Relaxed structures from a DFT study of P on In's site near the interface of Al2O3 on In-terminated InP(001)

They can include metastable forms and reference structures, such as a clean host or a free molecule. Learned potentials proposed many of the starting structures, and made any amorphous part.

A periodic cell (Al116H4In112O196P96), relaxed in HSE06:
524
Lattice="11.8136 11.8136 0 -11.8136 11.8136 0 0.3338 0.4991 31.6408" pbc="T T T"
In -5.384 5.712 0.012
In -5.384 17.526 0.012
O -3.946 10.818 0.103
O 7.868 10.818 0.103
In -11.301 11.945 0.074
In 0.512 11.945 0.074
In -2.835 3.062 0.152
In 2.745 3.322 0.233
In -0.323 6.31 0.171
In -2.835 14.876 0.152
In 2.745 15.136 0.233
In -0.323 18.123 0.171
In -5.743 11.84 0.435
In 6.071 11.84 0.435
In -2.897 9.221 0.898
In 8.916 9.221 0.898
In -8.879 9.092 0.981
In 2.934 9.092 0.981
P 4.517 4.747 1.568
P 4.517 16.56 1.568
P -1.527 4.651 1.699
P -4.398 13.583 1.705
P 7.416 13.583 1.705
P -1.527 16.464 1.699
P 1.542 1.713 1.822
P 1.361 7.421 1.846
P -4.497 7.479 1.776
P 7.317 7.479 1.776
P 1.542 13.527 1.822
P 1.361 19.234 1.846
P -1.18 10.767 1.861
P 10.633 10.767 1.861
P -7.267 10.631 2.044
P 4.546 10.631 2.044
In -5.913 15.08 3.15
In 5.901 15.08 3.15
In 0.007 3.198 3.185
In 3.061 6.077 3.221
In -2.847 12.116 3.207
In 8.967 12.116 3.207
In 0.007 15.012 3.185
In 3.061 17.891 3.221
In -2.964 6.091 3.259
In 0.044 9.112 3.318
In -2.964 17.905 3.259
In 0.044 20.925 3.318
In -5.836 8.987 3.367
In 5.977 8.987 3.367
In -8.839 12.144 3.383
In 2.974 12.144 3.383
P -1.446 1.776 4.748
P -4.432 4.64 4.742
P 1.541 4.626 4.687
P -1.453 7.585 4.72
P -4.316 10.571 4.688
P 7.497 10.571 4.688
P -7.279 13.593 4.746
P -1.446 13.589 4.748
P 4.535 13.593 4.746
P 1.541 16.439 4.687
P -4.432 16.454 4.742
P -1.453 19.398 4.72
P -7.392 7.587 4.785
P 4.422 7.586 4.785
P -10.264 10.564 4.793
P 1.549 10.564 4.793
In 0.029 0.255 6.194
In -2.93 3.204 6.229
In 3.002 3.194 6.216
In -5.87 6.127 6.229
In 0.072 6.127 6.168
In 5.944 6.127 6.229
In -2.89 9.092 6.203
In 8.924 9.091 6.203
In -5.817 12.042 6.173
In 5.997 12.042 6.173
In 0.029 12.069 6.194
In -2.93 15.018 6.229
In 3.002 15.008 6.216
In 0.072 17.941 6.168
In -8.811 9.102 6.269
In 3.003 9.102 6.269
P 1.524 1.712 7.682
P -1.42 4.677 7.675
P 4.468 4.662 7.705
P -4.385 7.628 7.678
P 1.512 7.607 7.694
P 7.428 7.628 7.678
P -7.305 10.591 7.686
P -1.427 10.575 7.68
P 4.509 10.591 7.686
P 10.386 10.575 7.68
P -4.379 13.514 7.699
P 1.524 13.525 7.682
P 7.435 13.514 7.699
P -1.42 16.491 7.675
P 4.468 16.476 7.705
P 1.512 19.42 7.694
In -2.892 6.159 9.146
In -2.892 17.972 9.146
In 0.046 3.191 9.154
In 2.998 6.141 9.166
In -5.853 9.099 9.166
In 0.037 9.095 9.157
In 5.96 9.1 9.166
In -2.896 12.042 9.168
In 8.918 12.042 9.168
In -8.808 12.053 9.155
In 3.006 12.053 9.155
In -5.858 15.001 9.164
In 0.046 15.004 9.154
In 5.955 15.001 9.164
In 2.998 17.954 9.166
In 0.037 20.909 9.157
P -1.415 1.705 10.642
P -4.37 4.683 10.621
P 1.504 4.685 10.637
P -7.322 7.601 10.637
P -1.422 7.616 10.648
P 4.491 7.601 10.637
P -4.373 10.566 10.644
P 1.507 10.582 10.626
P 7.441 10.566 10.644
P -7.342 13.536 10.637
P -1.415 13.519 10.642
P 4.472 13.536 10.637
P -4.37 16.496 10.621
P 1.505 16.499 10.637
P -1.422 19.429 10.648
P 1.507 22.395 10.626
In -2.883 3.215 12.086
In 2.984 3.209 12.088
In -5.828 6.146 12.133
In 0.045 6.145 12.147
In 5.985 6.146 12.133
In -2.908 9.078 12.115
In 2.966 9.065 12.058
In 8.906 9.078 12.115
In 0.044 12.042 12.146
In 11.858 12.042 12.146
In -5.834 12.078 12.095
In 5.98 12.078 12.095
In -2.883 15.029 12.086
In 2.984 15.022 12.088
In 0.045 17.959 12.147
In 2.966 20.879 12.058
P -7.353 10.547 13.469
P 4.46 10.547 13.469
P 1.499 1.777 13.586
P -1.42 4.649 13.623
P 4.481 4.654 13.575
P -4.324 7.586 13.638
P 1.516 7.641 13.62
P 7.49 7.586 13.638
P -1.466 10.555 13.608
P 10.348 10.555 13.608
P -4.357 13.58 13.558
P 1.499 13.591 13.586
P 7.457 13.58 13.558
P -1.42 16.463 13.623
P 4.481 16.468 13.575
P 1.516 19.455 13.62
In -8.783 12.06 14.909
In 3.03 12.06 14.909
In 2.999 6.115 15.038
In -5.834 9.169 14.957
In 5.979 9.169 14.957
In 2.999 17.928 15.038
In -0.047 9.04 15.11
In -2.909 12.104 15.053
In 8.905 12.104 15.053
In -5.873 14.991 15.063
In 5.941 14.991 15.063
In -0.047 20.853 15.11
In 0.023 3.197 15.16
In -2.861 6.079 15.164
In 0.024 15.011 15.16
In -2.861 17.893 15.164
P 4.601 7.584 16.431
P 1.404 10.747 16.374
P -7.174 13.285 16.447
P 4.64 13.285 16.447
P 4.601 19.398 16.431
P 1.404 22.561 16.374
P -4.548 10.769 16.458
P 7.266 10.769 16.458
P 1.559 4.695 16.586
P -1.423 13.467 16.634
P 10.391 13.467 16.634
P -4.391 16.394 16.628
P 7.423 16.394 16.628
P 1.559 16.509 16.586
P -1.322 7.456 16.726
P -1.322 19.269 16.726
In 2.953 9.109 17.438
In 2.953 20.923 17.438
In -3.015 9.112 17.525
In 8.799 9.112 17.525
In -8.777 14.741 17.653
In 3.036 14.741 17.653
In -5.507 6.43 17.96
In 6.307 6.43 17.96
In 0.301 0.448 18.165
In 0.301 12.262 18.165
In -2.998 14.786 18.152
In 8.816 14.786 18.152
O 1.48 7.944 18.359
O 1.48 19.758 18.359
In 0.473 6.158 18.457
In -5.781 12.152 18.459
In 6.033 12.152 18.459
In 0.473 17.971 18.457
O -4.533 8.104 18.588
O 7.281 8.104 18.588
O 1.487 2.031 18.774
O 1.487 13.844 18.774
O -4.063 13.208 19.144
O 7.751 13.208 19.144
O -7.406 15.117 19.159
O 4.407 15.117 19.159
H -2.236 4.032 19.283
O -9.13 10.12 19.302
O 2.684 10.12 19.302
O -3.198 10.217 19.346
O 8.615 10.216 19.346
H -2.236 15.845 19.283
O 3.334 5.968 19.677
Al 1.306 8.989 19.747
O 3.334 17.781 19.677
Al 1.306 20.803 19.747
O -6.185 10.247 19.807
O 5.628 10.247 19.807
O -7.509 12.479 19.755
O 4.304 12.479 19.755
O 0.659 4.585 19.904
Al -4.687 9.282 19.913
Al 7.126 9.282 19.913
O 0.659 16.398 19.904
Al 4.556 4.805 20.005
O -0.394 9.341 20.009
Al 4.556 16.619 20.005
O -5.785 17.626 19.956
O 6.028 17.626 19.956
O -0.394 21.154 20.009
O -0.315 11.787 20.076
O 11.498 11.787 20.076
Al 1.089 2.909 20.238
Al 1.089 14.723 20.238
Al -1.734 10.64 20.323
Al 10.08 10.64 20.323
Al -7.849 10.829 20.322
Al 3.964 10.829 20.322
O -0.123 6.929 20.617
O -0.123 18.743 20.617
Al -7.467 14.029 20.746
Al 4.347 14.029 20.746
O -0.435 2.454 21.009
Al -3.886 13.221 20.957
Al 7.927 13.221 20.957
O -0.435 14.268 21.009
O 2.237 8.308 21.1
O -5.597 13.98 21.124
O 6.216 13.98 21.124
O 2.236 20.122 21.1
O 2.56 2.915 21.228
Al 3.039 6.782 21.151
O 2.56 14.729 21.228
Al 3.039 18.595 21.151
O -2.322 12.247 21.331
O 9.491 12.247 21.331
Al 0.392 5.48 21.392
O -4.693 8.214 21.375
O 7.121 8.214 21.375
Al 0.392 17.294 21.392
Al -5.656 6.696 21.53
Al 6.157 6.696 21.53
Al -0.875 8.323 21.497
Al -0.875 20.137 21.497
O -2.28 9.521 21.594
O -7.102 15.81 21.589
O 4.712 15.81 21.589
O -2.28 21.334 21.594
O -3.316 14.858 21.696
O 8.497 14.858 21.696
Al -0.476 12.596 21.789
Al 11.337 12.596 21.789
O -8.665 10.632 21.981
O 3.149 10.632 21.981
Al -1.592 3.239 22.135
O 2.056 5.625 22.134
O 4.497 6.883 22.135
O -4.545 11.949 22.142
O 7.268 11.949 22.142
Al -1.592 15.052 22.135
Al -5.157 15.47 22.125
Al 6.657 15.47 22.125
O 2.056 17.439 22.134
O 4.497 18.697 22.135
O -7.574 12.963 22.341
O 4.24 12.963 22.341
O -0.939 4.873 22.401
O -0.939 16.686 22.401
O -10.611 12.701 22.546
O 1.203 12.701 22.546
O -4.938 17.237 22.546
O 6.876 17.237 22.546
Al 3.018 4.058 22.592
O -1.986 7.371 22.63
Al 2.127 9.239 22.622
Al 3.018 15.871 22.592
O -1.986 19.184 22.63
Al 2.126 21.052 22.622
Al -3.379 8.55 22.672
O 0.309 9.033 22.681
Al -3.379 20.364 22.672
O 0.309 20.846 22.681
Al -5.899 12.87 22.812
Al 5.914 12.87 22.812
Al -2.899 11.507 23.007
Al 8.915 11.507 23.007
Al -8.997 12.116 22.994
Al 2.816 12.116 22.994
O -1.002 11.443 23.193
O 10.811 11.443 23.193
O -0.885 2.286 23.452
O -0.885 14.1 23.452
O -5.357 14.471 23.57
O 6.457 14.471 23.57
Al -1.62 6.008 23.651
Al -1.62 17.822 23.651
O 1.566 3.704 23.767
O 2.851 8.084 23.78
O -3.31 9.966 23.847
O 8.504 9.966 23.847
O 1.566 15.517 23.767
O 2.851 19.898 23.78
O 4.1 4.731 23.872
O 4.1 16.545 23.872
Al 0.982 2.019 23.953
Al 3.778 6.544 23.974
O -4.248 7.694 24.02
O 7.566 7.694 24.02
Al -0.079 10.205 23.971
Al 0.982 13.833 23.953
Al 3.778 18.358 23.974
Al -0.079 22.018 23.971
Al -4.641 6.005 24.245
O 1.751 10.312 24.226
O -3.035 12.908 24.16
O 8.779 12.908 24.16
Al -4.641 17.819 24.245
O 1.751 22.126 24.226
O -2.939 5.186 24.45
O -9.07 13.02 24.543
O 2.743 13.02 24.543
O -2.939 17 24.45
O -0.147 6.341 24.599
O -5.712 12.235 24.587
O 6.101 12.235 24.587
O -0.147 18.155 24.599
Al -4.537 13.537 24.796
Al 7.277 13.537 24.796
Al 1.133 5.087 24.866
O 5.272 6.833 24.861
Al 1.133 16.901 24.866
O 5.272 18.647 24.861
Al -1.583 13.454 25.112
Al 10.23 13.454 25.112
Al 2.362 8.953 25.242
Al 2.362 20.767 25.242
Al -3.677 8.95 25.284
Al 8.136 8.95 25.284
O 0.202 1.421 25.416
O 2.567 5.938 25.383
O -0.853 9.559 25.412
O 0.202 13.235 25.416
Al -6.831 16.359 25.39
Al 4.982 16.359 25.39
O -5.091 16.565 25.415
O 6.723 16.565 25.415
O 2.567 17.751 25.383
O -0.853 21.373 25.412
O -5.489 9.565 25.591
O 6.325 9.565 25.591
O -2.407 7.585 25.755
O -2.407 19.398 25.755
Al -3.359 4.128 25.906
Al -0.491 7.756 25.873
Al -3.359 15.942 25.906
Al -0.491 19.57 25.873
O -1.658 3.321 25.987
O -1.658 15.135 25.987
Al -6.44 8.159 26.052
Al 5.374 8.159 26.052
Al -5.769 11.242 26.064
Al 6.044 11.242 26.064
Al -8.167 13.201 26.062
Al 3.647 13.201 26.062
O -7.255 14.772 26.133
O 4.559 14.772 26.133
O -4.038 14.305 26.238
O 7.775 14.305 26.238
O 1.207 8.305 26.376
O 3.693 8.742 26.355
O 1.207 20.119 26.376
O 3.693 20.555 26.355
O 0.996 4.278 26.453
O -2.124 12.281 26.502
O 9.69 12.281 26.502
O 0.996 16.092 26.453
O -7.278 11.818 26.747
O 4.535 11.818 26.747
O -3.255 9.722 26.887
O 8.559 9.722 26.887
Al -1.578 10.518 26.882
Al 10.235 10.518 26.882
Al 0.712 0.975 27
O 4.46 5.319 27.01
Al 0.712 12.788 27
O 4.46 17.132 27.01
Al 2.579 5.082 27.14
Al 2.579 16.896 27.14
Al -0.441 3.591 27.247
O -0.755 6.536 27.204
Al -2.519 6.645 27.238
O -5.286 7.454 27.249
O 6.528 7.454 27.249
O 0.214 11.175 27.242
Al -0.441 15.404 27.247
O -0.755 18.35 27.204
Al -2.519 18.458 27.238
O 0.214 22.988 27.242
O -9.461 13.245 27.308
O 2.353 13.245 27.308
O -3.209 5.053 27.443
O -4.913 12.087 27.416
O 6.9 12.087 27.416
O -3.209 16.867 27.443
Al -3.427 13.108 27.598
Al 8.387 13.108 27.598
Al 2.567 8.082 27.742
Al 2.567 19.896 27.742
Al -7.042 15.457 27.892
Al 4.772 15.457 27.892
O -0.306 1.996 28.051
O 1.898 6.423 28.107
O -0.306 13.81 28.051
O 1.898 18.237 28.107
Al -4.173 8.863 28.248
Al 7.64 8.863 28.248
Al 5.521 6.324 28.265
Al 5.521 18.138 28.265
O 3.033 3.79 28.364
O -1.023 9.429 28.419
O 3.033 15.603 28.364
O -1.023 21.242 28.419
O 4.127 7.546 28.533
Al -6.457 12.177 28.536
Al 5.356 12.177 28.536
O 4.127 19.36 28.533
Al 0.246 6.134 28.561
O -5.735 9.68 28.636
O 6.078 9.68 28.636
O -6.963 13.892 28.631
O 4.851 13.892 28.631
O -5.693 16.441 28.642
O 6.12 16.441 28.642
Al 0.246 17.948 28.561
O -2.995 7.478 28.66
O -2.995 19.291 28.66
O -0.163 4.431 28.824
O 1.976 9.527 28.846
Al 0.385 10.37 28.773
O -3.292 14.501 28.754
O 8.522 14.501 28.754
O -0.163 16.245 28.824
O 1.976 21.341 28.846
Al 0.385 22.183 28.773
Al -8.781 13.736 28.936
Al 3.033 13.736 28.936
Al -3.967 16.074 28.913
Al 7.846 16.074 28.913
O -2.628 12.143 29.053
O 9.186 12.143 29.053
O -8.151 11.947 29.332
O 3.663 11.947 29.332
Al -1.17 13.039 29.425
Al 10.643 13.039 29.425
Al -6.663 8.55 29.563
Al 5.151 8.55 29.563
Al -1.82 8.404 29.672
O -3.348 9.55 29.75
O 8.465 9.55 29.75
Al -1.82 20.217 29.672
O -0.353 7.112 29.816
O -0.353 18.925 29.816
O -5.736 7.081 29.941
O 6.078 7.081 29.941
O -0.038 11.712 29.905
O -0.038 23.526 29.905
Al -8.81 10.503 29.959
Al 3.003 10.503 29.959
Al -3.8 11.21 29.985
Al 8.013 11.21 29.985
O -5.394 12.036 30.026
O 6.419 12.036 30.026
O 1.713 2.148 30.145
O 1.713 13.962 30.145
Al 0.55 3.493 30.179
Al 0.55 15.307 30.179
O -3.727 4.829 30.628
O -3.727 16.642 30.628
O -0.93 2.495 30.726
O -7.667 9.37 30.704
O 4.147 9.37 30.704
O -0.93 14.309 30.726
H -7.558 14.859 30.853
H 4.256 14.859 30.853
O 1.266 4.732 31.206
O 1.266 16.546 31.206
O -1.459 8.441 31.426
O -9.709 10.839 31.424
O 2.105 10.839 31.424
O -1.459 20.255 31.426
